Relaxed surfaces of Ga4SnC4 (P63mc)

Miller indices refer to the conventional cell with roughly a = 3.4 Å, c = 23.5 Å. A slab's termination, or an adsorbate's site, needn't be the most stable one. Unless it was free, the lattice is the bulk crystal's, which may come from another functional.

A (0001) slab (8 C, 8 Ga and 2 Sn atoms), relaxed in r2SCAN with the first 10 atoms held:
18
Lattice="3.4179 0 0 -1.7089 2.96 0 0 0 35.5876" pbc="T T F"
Ga 1.709 0.987 12.432
C 0 0 13.437
Ga 0 1.973 14.454
C 0 1.973 16.434
Ga 0 0 16.754
Ga 0 1.973 18.834
C 0 0 19.172
Sn 0 0 21.383
C 0 1.973 22.172
Ga 0 1.973 24.126
Ga 1.709 0.987 7.198
C 0 0 7.436
Sn 0 0 9.683
C 1.709 0.987 10.477
C 0 0 25.128
Ga 1.709 0.987 26.152
C 1.709 0.987 28.154
Ga 0 0 28.373

A (10-10) slab (32 C, 32 Ga and 8 Sn atoms), relaxed in r2SCAN:
72
Lattice="3.4179 0 0 0 23.3877 0 0 0 25.1332" pbc="T T F"
C 0 17.177 7.018
C 0 11.343 7.433
Ga 0 13.347 7.368
Ga 0 19.011 7.44
Ga 0 9.408 7.51
Sn 1.709 4.644 7.854
Sn 1.709 16.315 7.871
C 1.709 14.109 8.002
Ga 1.709 0.464 8.2
C 1.709 2.486 8.242
C 1.709 20.011 8.248
C 1.709 8.553 8.415
Ga 1.709 11.422 8.42
C 0 23.124 8.825
Ga 0 21.153 8.877
C 0 5.426 8.956
Ga 0 2.407 9.191
Ga 0 7.392 9.18
C 1.709 17.05 10.017
Ga 1.709 19.024 10.036
Ga 1.709 13.74 10.058
Ga 1.709 9.415 10.333
C 1.709 11.425 10.401
Ga 0 0.037 10.874
C 0 14.117 11.042
Sn 0 16.318 11.029
Sn 0 4.734 11.056
C 0 20.082 11.053
C 0 2.519 11.159
C 0 8.371 11.176
Ga 0 11.737 11.33
C 1.709 23.101 11.819
Ga 1.709 21.09 11.877
Ga 1.709 2.153 12.1
C 1.709 5.46 12.083
Ga 1.709 7.423 12.194
Ga 0 19.116 12.939
Ga 0 13.847 13.033
C 0 17.154 13.05
Ga 0 9.396 13.256
C 0 11.407 13.315
Ga 1.709 0.043 13.803
C 1.709 14.213 13.975
C 1.709 20.065 13.957
C 1.709 2.423 14.091
Sn 1.709 4.625 14.104
C 1.709 8.388 14.08
Sn 1.709 16.428 14.077
Ga 1.709 11.731 14.26
C 0 23.119 14.732
Ga 0 21.108 14.8
Ga 0 2.046 15.075
C 0 5.357 15.116
Ga 0 7.33 15.098
Ga 1.709 14.101 15.942
Ga 1.709 19.086 15.953
C 1.709 17.119 16.177
Ga 1.709 9.459 16.256
C 1.709 11.43 16.308
C 0 20.247 16.718
Ga 0 23.116 16.713
C 0 8.318 16.885
Ga 0 12.158 16.933
C 0 14.18 16.892
C 0 2.415 17.132
Sn 0 4.621 17.262
Sn 0 16.338 17.279
Ga 1.709 21.102 17.623
Ga 1.709 7.318 17.693
C 1.709 23.036 17.7
Ga 1.709 1.653 17.765
C 1.709 5.483 18.115

A (10-11) slab (32 C, 32 Ga and 8 Sn atoms), relaxed in r2SCAN with the first 30 atoms held:
72
Lattice="3.4179 0 0 1.7089 23.5743 0 0 0 25.6097" pbc="T T F"
Sn 1.709 4.245 10.658
Ga 3.418 13.441 10.827
Ga 1.709 20.821 10.767
C 1.709 22.785 11.015
C 1.709 7.963 11.128
C 3.418 16.752 11.246
Ga 3.418 1.592 11.317
Ga 1.709 11.253 11.545
Ga 3.418 18.691 11.492
C 3.418 4.903 11.736
C 1.709 13.652 11.848
Ga 3.418 6.841 11.981
Sn 1.709 15.846 12.126
C 1.709 19.564 12.597
Ga 1.709 22.854 13.013
Ga 1.709 8.724 13.214
C 3.418 1.679 13.317
C 1.709 10.688 13.462
Sn 3.418 3.873 13.594
Ga 3.418 20.449 13.703
Ga 1.709 13.069 13.764
C 3.418 22.413 13.952
C 3.418 7.591 14.065
C 1.709 16.38 14.183
Ga 1.709 1.22 14.253
Ga 1.709 18.319 14.428
Ga 3.418 10.881 14.481
C 1.709 4.531 14.672
C 3.418 13.28 14.785
Ga 1.709 6.47 14.918
Ga 3.418 0.249 7.42
Sn 3.418 4.531 7.37
C 3.418 2.269 7.563
Ga 1.709 9.434 7.606
C 1.709 11.388 7.736
Ga 3.42 21.022 8.04
C 3.418 22.989 7.971
Ga 1.709 13.405 8.063
C 1.709 17.238 8.334
C 3.418 8.422 8.371
Ga 1.709 2.194 8.482
Ga 1.711 19.119 8.469
C 1.709 5.16 8.631
Ga 3.418 11.361 8.706
C 3.418 14.057 8.821
Ga 1.709 7.13 8.96
Sn 3.418 16.274 9.04
C 3.418 19.973 9.848
Ga 3.418 23.202 10.069
C 1.709 2.055 10.442
Ga 3.418 9.058 10.355
C 3.418 11.053 10.638
Sn 3.418 15.495 15.08
C 3.418 19.047 15.227
Ga 3.418 22.116 15.885
Ga 3.418 8.42 16.192
C 1.709 1.445 16.317
C 3.418 10.373 16.511
Sn 1.709 3.596 16.719
Ga 3.418 12.914 16.694
C 1.709 7.254 16.801
Ga 3.418 0.67 16.876
C 1.709 22.254 16.899
C 3.418 16.023 17.226
Ga 3.418 18.098 17.236
Ga 1.709 10.918 17.296
Ga 3.418 6.207 17.505
C 3.418 4.333 17.688
C 1.709 12.941 17.669
Ga 1.709 20.582 17.689
C 1.709 18.757 17.943
Sn 1.709 15.072 18.089

A (20-21) slab (56 C, 56 Ga and 14 Sn atoms), relaxed in r2SCAN with the first 46 atoms held:
126
Lattice="3.4179 0 0 1.7089 46.8689 0 0 0 24.9838" pbc="T T F"
C 3.418 2.063 10.638
C 1.709 16.789 10.581
Ga 1.709 18.74 10.705
Sn 3.418 4.27 10.778
C 3.418 8.01 11.014
Ga 3.418 11.32 11.224
Ga 3.418 44.162 11.325
C 3.418 13.733 11.377
C 3.418 46.137 11.45
Sn 3.418 15.94 11.516
Ga 1.709 1.663 11.601
Ga 1.709 32.429 11.571
C 1.709 34.404 11.696
C 1.709 4.994 11.812
C 3.418 19.681 11.753
Ga 1.709 36.799 11.848
Ga 1.709 6.945 11.936
Ga 3.418 22.991 11.962
C 3.418 25.404 12.115
C 1.709 40.13 12.058
Ga 1.709 42.081 12.182
Sn 3.418 27.611 12.255
C 3.418 31.351 12.491
Ga 3.418 34.661 12.701
Ga 1.709 20.634 12.802
C 1.709 22.609 12.927
C 3.418 37.074 12.854
Ga 3.418 8.901 13.048
Sn 3.418 39.281 12.993
Ga 1.709 25.004 13.078
C 3.418 10.876 13.173
C 3.418 43.022 13.23
Ga 3.418 13.271 13.325
C 1.709 28.335 13.289
Ga 1.709 30.286 13.413
Ga 3.418 46.332 13.439
C 3.418 16.603 13.535
C 1.709 1.876 13.592
Sn 1.709 4.083 13.732
Ga 3.418 18.553 13.659
C 1.709 7.823 13.969
Ga 1.709 11.133 14.178
C 1.709 13.546 14.331
Ga 1.709 43.975 14.279
C 1.709 45.95 14.404
Sn 1.709 15.754 14.47
Ga 3.418 9.25 7.402
C 3.418 11.206 7.405
Sn 1.709 4.355 7.472
Ga 3.418 13.239 7.593
C 3.418 17.085 7.6
Ga 1.709 0.068 7.786
C 1.709 2.1 7.767
Ga 3.418 18.908 8.118
C 1.709 8.288 8.231
C 1.709 13.934 8.311
Ga 1.709 11.248 8.379
Sn 1.709 16.168 8.385
C 1.709 46.147 8.396
Ga 1.709 44.184 8.588
Ga 3.418 2.088 8.687
C 3.418 5.053 8.695
Ga 3.418 32.611 8.824
C 3.418 34.585 8.804
Ga 3.418 7.042 8.896
C 1.709 19.82 8.969
Sn 1.709 27.722 9.062
Ga 3.418 36.613 9.078
C 3.418 40.433 9.115
Ga 3.418 42.32 9.145
Ga 1.709 23.519 9.218
C 1.709 25.556 9.22
C 1.709 31.675 9.643
Ga 3.418 20.856 9.825
Ga 1.709 34.612 9.76
C 1.709 37.298 9.811
C 3.418 22.834 9.89
Sn 1.709 39.517 9.865
Ga 1.709 9.052 10.171
Ga 3.418 25.383 10.169
C 3.418 28.48 10.155
C 1.709 11.058 10.328
Ga 1.709 13.456 10.342
Ga 3.418 30.458 10.438
C 1.709 43.266 10.475
Ga 1.709 46.502 10.477
C 1.709 19.333 14.423
Ga 3.418 1.448 14.599
Ga 3.418 32.298 14.585
C 3.418 34.258 14.742
C 3.418 4.731 14.799
Ga 3.418 36.819 14.786
Ga 3.418 6.708 14.854
Ga 1.709 22.373 14.878
C 1.709 25.336 15.118
C 1.709 31.166 15.25
C 3.418 39.869 15.169
Ga 3.418 41.856 15.177
Sn 1.709 27.5 15.414
Ga 1.709 34.854 15.493
Ga 3.418 24.585 15.712
C 1.709 36.868 15.741
C 3.418 22.601 15.871
Ga 1.709 8.743 16.036
Ga 3.418 30.152 16.006
C 1.709 42.957 16.078
C 1.709 10.718 16.231
Sn 1.709 38.998 16.2
Ga 1.709 13.292 16.261
C 3.418 28.297 16.32
Ga 1.709 45.913 16.349
Ga 1.709 18.48 16.489
C 1.709 16.409 16.59
C 3.418 1.677 16.679
C 3.418 7.594 16.701
Ga 3.418 20.982 16.774
Sn 3.418 3.896 16.904
Ga 3.418 11.321 16.976
Ga 3.418 43.796 17.025
C 3.418 13.364 17.228
C 3.418 19.18 17.156
Ga 1.709 0.912 17.326
C 3.418 45.736 17.306
Ga 1.709 6.581 17.45
Sn 3.418 15.52 17.514
C 1.709 4.72 17.787
